Relaxed point defects in Zr3N4 (I-43d)

Each is one defect in a periodic cell, named by the atoms that it adds and removes. Nearby atoms may have rearranged, and its site needn't be the most stable one. Unless it was free, the lattice is the bulk crystal's, which may come from another functional.

One interstitial Be atom (BeN32Zr24, charge +2), loosely relaxed in r2SCAN:
57
Lattice="-6.7775 -6.7775 0 -6.7775 0 -6.7775 0 -6.7775 -6.7775" pbc="T T T"
N -13.245 -13.16 -13.095
N -8.768 -7.984 -12.241
Zr -9.288 -10.129 -11.886
Be -7.62 -6.766 -11.872
N -11.395 -11.37 -11.434
Zr -6.693 -4.86 -10.933
N -7.177 -9.746 -10.626
N -6.471 -7.135 -10.647
Zr -11.83 -9.193 -10.151
Zr -8.562 -7.711 -9.977
N -3.879 -7.217 -9.77
N -9.707 -9.683 -9.729
N -10.625 -7.207 -9.701
Zr -10.202 -11.814 -9.44
N -7.999 -12.262 -8.996
N -5.529 -4.619 -8.955
N -8.065 -5.514 -8.889
Zr -7.573 -10.153 -8.484
Zr -5.96 -6.774 -8.514
Zr -7.691 -3.377 -8.488
N -5.524 -8.893 -8.066
N -12.306 -8.906 -8.014
N -7.999 -8.043 -7.972
Zr -3.412 -8.439 -7.664
Zr -10.206 -8.484 -7.527
N -3.844 -6.314 -7.267
N -9.707 -10.615 -7.236
N -10.657 -6.304 -7.2
N -9.717 -3.786 -7.227
Zr -1.781 -5.809 -6.989
Zr -5.065 -10.963 -6.788
Zr -8.487 -5.912 -6.769
Zr -5.052 -4.333 -6.819
N -6.309 -6.314 -6.358
N -7.232 -3.888 -6.378
N -7.178 -10.555 -6.339
Zr -6.691 -1.883 -6.045
Zr -6.763 -8.43 -5.95
N -4.58 -8.862 -5.554
N -8.93 -8.023 -5.544
N -4.618 -2.151 -5.534
Zr -11.066 -6.763 -5.097
Zr -4.186 -6.762 -5.096
Zr -2.507 -3.392 -5.078
N -1.998 -5.539 -4.727
N -8.932 -5.498 -4.647
N -4.584 -4.659 -4.638
Zr -6.764 -5.091 -4.239
N -7.231 -9.633 -3.813
N -6.31 -7.209 -3.833
Zr -8.485 -7.611 -3.421
Zr -5.065 -2.558 -3.404
N -2.94 -2.956 -2.963
Zr -3.408 -5.081 -2.529
N -5.522 -4.631 -2.124
Zr -5.961 -6.748 -1.676
N -1.286 -1.236 -1.3

One interstitial Be atom (BeN32Zr24), loosely relaxed in r2SCAN:
57
Lattice="-6.7775 -6.7775 0 -6.7775 0 -6.7775 0 -6.7775 -6.7775" pbc="T T T"
N -13.113 -13.108 -13.144
N -8.947 -8.066 -12.329
Zr -9.34 -10.28 -11.948
Zr -13.293 -11.602 -11.42
N -11.206 -11.388 -11.421
N -7.195 -9.725 -10.597
N -6.655 -6.988 -10.53
Zr -8.589 -7.978 -10.191
Zr -11.823 -9.267 -10.134
Be -7.856 -5.83 -10.142
N -3.88 -7.242 -9.755
N -9.721 -9.784 -9.717
N -10.608 -7.287 -9.731
Zr -10.18 -11.869 -9.332
N -8.034 -12.319 -8.892
N -5.503 -4.631 -8.906
N -8.157 -5.483 -8.683
Zr -5.961 -6.779 -8.512
Zr -7.608 -3.416 -8.539
Zr -7.601 -10.209 -8.446
N -5.503 -8.898 -8.067
N -12.298 -8.916 -8.007
N -8.037 -8.074 -8.011
Zr -10.164 -8.486 -7.573
Zr -3.374 -8.459 -7.643
N -9.746 -10.61 -7.169
N -10.61 -6.348 -7.229
N -3.808 -6.343 -7.21
N -9.71 -3.797 -7.244
Zr -5.047 -10.974 -6.83
Zr -1.72 -5.916 -6.766
Zr -5.106 -4.249 -6.787
Zr -8.464 -6.01 -6.725
N -7.234 -10.566 -6.42
N -6.313 -6.351 -6.343
N -7.215 -3.83 -6.322
Zr -6.764 -8.476 -5.951
Zr -6.818 -1.698 -5.971
N -4.662 -8.909 -5.552
N -8.94 -8.033 -5.531
N -4.696 -2.082 -5.478
Zr -10.96 -6.793 -5.085
Zr -4.26 -6.798 -5.111
Zr -2.533 -3.392 -5.051
N -4.628 -4.649 -4.653
N -8.859 -5.589 -4.602
N -2.08 -5.477 -4.571
Zr -6.754 -5.08 -4.231
N -7.18 -9.67 -3.898
N -6.314 -7.208 -3.835
Zr -8.442 -7.606 -3.397
Zr -5.06 -2.596 -3.383
N -2.931 -2.97 -2.945
Zr -3.429 -5.13 -2.514
N -5.527 -4.648 -2.173
Zr -5.94 -6.79 -1.675
N -1.225 -1.252 -1.271

One interstitial Be atom (BeN32Zr24, charge +1, atomic moments summing to 0.8 μB), loosely relaxed in r2SCAN:
57
Lattice="-6.7775 -6.7775 0 -6.7775 0 -6.7775 0 -6.7775 -6.7775" pbc="T T T"
N -13.101 -13.106 -13.135
N -8.948 -8.057 -12.328
Zr -9.33 -10.268 -11.948
N -11.227 -11.38 -11.456
Zr -13.285 -11.617 -11.4
N -7.198 -9.727 -10.601
N -6.667 -6.982 -10.53
Zr -8.606 -7.997 -10.186
Zr -11.823 -9.271 -10.133
Be -7.881 -5.864 -10.143
N -3.889 -7.237 -9.757
N -9.721 -9.795 -9.721
N -10.611 -7.292 -9.731
Zr -10.18 -11.879 -9.318
N -8.026 -12.323 -8.897
N -5.505 -4.63 -8.918
N -8.144 -5.467 -8.697
Zr -5.964 -6.775 -8.51
Zr -7.613 -3.391 -8.51
Zr -7.612 -10.205 -8.442
N -5.509 -8.906 -8.062
N -12.301 -8.919 -8.006
N -8.04 -8.077 -8.012
Zr -10.168 -8.486 -7.565
Zr -3.379 -8.44 -7.636
N -9.727 -10.613 -7.173
N -10.607 -6.34 -7.245
N -3.811 -6.332 -7.214
N -9.719 -3.798 -7.249
Zr -5.019 -10.974 -6.877
Zr -1.716 -5.917 -6.77
Zr -5.105 -4.251 -6.783
Zr -8.464 -6.011 -6.73
N -7.208 -10.587 -6.401
N -6.314 -6.348 -6.345
N -7.219 -3.828 -6.327
Zr -6.811 -1.693 -5.956
Zr -6.762 -8.479 -5.945
N -4.654 -8.91 -5.554
N -8.938 -8.028 -5.53
N -4.685 -2.088 -5.478
Zr -10.948 -6.795 -5.095
Zr -4.264 -6.799 -5.108
Zr -2.539 -3.388 -5.047
N -8.87 -5.578 -4.611
N -2.086 -5.475 -4.563
N -4.626 -4.65 -4.646
Zr -6.758 -5.083 -4.227
N -7.184 -9.681 -3.885
N -6.317 -7.215 -3.839
Zr -8.445 -7.607 -3.398
Zr -5.056 -2.595 -3.377
N -2.93 -2.96 -2.941
Zr -3.422 -5.128 -2.53
N -5.529 -4.646 -2.167
Zr -5.936 -6.798 -1.677
N -1.227 -1.246 -1.262
